Relaxed surfaces of RbLi2Sc3O6 (P-3m1)

Miller indices refer to the conventional cell with roughly a = 3.1 Å, c = 16.1 Å. A slab's termination, or an adsorbate's site, needn't be the most stable one. Unless it was free, the lattice is the bulk crystal's, which may come from another functional.

A (01-14) slab (10 Li, 30 O, 5 Rb and 15 Sc atoms), relaxed in r2SCAN+rVV10:
60
Lattice="3.1425 0 0 0 19.4123 0 0 0 25.7878" pbc="T T F"
Rb 0 6.529 7.726
O 1.571 9.016 7.906
Sc 0 10.324 8.197
O 1.571 11.796 8.321
O 1.571 15.001 8.446
Li 0 13.497 8.468
Sc 0 16.313 8.588
O 1.571 17.772 8.639
Li 0 0.055 8.739
O 1.571 1.555 8.655
O 1.571 4.336 8.671
Sc 0 2.868 8.757
O 0 10.444 10.233
Sc 1.571 11.884 10.394
Rb 1.571 8.106 10.469
O 0 13.302 10.574
Li 1.571 14.872 10.604
O 0 16.449 10.618
Sc 1.571 17.891 10.703
Li 1.571 1.51 10.826
O 0 3.095 10.757
Sc 1.571 4.57 10.8
O 0 19.303 10.804
O 0 5.929 10.942
O 1.571 11.975 12.537
Sc 0 13.373 12.693
O 1.571 17.988 12.819
Sc 0 0 12.894
Li 0 3.048 12.937
O 1.571 4.614 12.934
Rb 0 9.706 12.894
O 1.571 14.798 12.853
Li 0 16.364 12.851
O 1.571 1.424 12.968
Sc 0 6.04 13.095
O 1.571 7.438 13.251
O 0 13.483 14.846
O 0 0.109 14.984
Sc 1.571 14.842 14.988
O 0 16.317 15.031
Li 1.571 17.902 14.962
Sc 1.571 1.521 15.085
O 0 2.963 15.17
Li 1.571 4.54 15.184
O 0 6.111 15.214
Rb 1.571 11.307 15.319
Sc 1.571 7.528 15.394
O 0 8.968 15.555
Sc 0 16.544 17.031
Li 0 19.357 17.049
O 1.571 1.64 17.149
O 1.571 15.076 17.116
O 1.571 17.857 17.133
Sc 0 3.099 17.2
O 1.571 4.411 17.341
Li 0 5.916 17.32
O 1.571 7.617 17.466
Sc 0 9.088 17.591
O 1.571 10.397 17.881
Rb 0 12.883 18.062

A (01-14) slab (16 Li, 48 O, 8 Rb and 24 Sc atoms), relaxed in r2SCAN+rVV10 with the first 34 atoms held:
96
Lattice="3.1425 0 0 0 19.4123 0 0 0 32.5477" pbc="T T F"
O 1.571 1.422 13.026
Li 0 3.01 13.047
O 1.571 4.598 13.067
Sc 0 6.02 13.199
O 1.571 7.443 13.331
O 0 13.496 14.71
Sc 1.571 14.919 14.842
O 0 0.104 15.015
O 0 16.34 14.975
Li 1.571 17.929 14.994
Sc 1.571 1.526 15.147
Rb 1.571 11.232 15.147
O 0 2.949 15.279
Li 1.571 4.536 15.3
O 0 6.124 15.32
Sc 1.571 7.546 15.453
O 0 8.969 15.585
O 1.571 15.022 16.963
Sc 0 16.445 17.095
Li 0 0.042 17.248
O 1.571 17.866 17.228
O 1.571 1.63 17.268
Sc 0 3.052 17.401
Rb 0 12.758 17.401
O 1.571 4.475 17.533
Li 0 6.062 17.553
O 1.571 7.65 17.573
Sc 0 9.072 17.706
O 1.571 10.495 17.838
O 0 16.548 19.217
Sc 1.571 17.971 19.348
Li 1.571 1.569 19.501
O 0 3.156 19.522
O 0 19.393 19.481
Rb 0 6.51 7.677
O 1.571 8.948 7.876
Sc 0 10.273 8.152
O 1.571 11.736 8.256
Li 0 13.524 8.434
O 1.571 15.037 8.418
Sc 0 16.354 8.569
O 1.571 17.815 8.627
Li 0 0.098 8.749
O 1.571 1.596 8.694
Sc 0 2.904 8.829
O 1.571 4.373 8.765
O 0 10.4 10.183
Sc 1.571 11.851 10.325
Rb 1.571 8.044 10.442
O 0 13.27 10.483
Li 1.571 14.882 10.565
O 0 16.486 10.594
Sc 1.571 17.929 10.694
O 0 3.095 10.834
O 0 19.337 10.823
Li 1.571 1.52 10.875
Sc 1.571 4.564 10.909
O 0 5.913 11.062
O 1.571 11.949 12.459
Sc 0 13.36 12.604
O 1.571 14.8 12.719
Rb 0 9.641 12.826
Li 0 16.384 12.762
O 1.571 17.997 12.807
Sc 0 19.409 12.929
Sc 1.571 4.581 19.619
O 0 5.994 19.741
Rb 1.571 14.35 19.722
Li 1.571 7.606 19.786
O 0 9.191 19.829
Sc 1.571 10.631 19.944
O 0 12.041 20.088
O 1.571 18.078 21.485
Sc 0 0.015 21.639
O 1.571 1.483 21.714
Li 0 3.058 21.673
O 1.571 4.654 21.725
Sc 0 6.062 21.854
O 1.571 7.504 21.954
Li 0 9.109 21.983
O 1.571 10.72 22.065
Rb 0 15.947 22.106
Sc 0 12.139 22.222
O 1.571 13.591 22.365
Sc 1.571 1.674 23.719
O 0 0.205 23.783
Li 1.571 4.48 23.798
O 0 2.982 23.854
O 0 6.175 23.921
Sc 1.571 7.636 23.979
O 0 8.953 24.13
Li 1.571 10.466 24.114
O 0 12.255 24.291
Sc 1.571 13.717 24.396
O 0 15.042 24.672
Rb 1.571 17.481 24.87
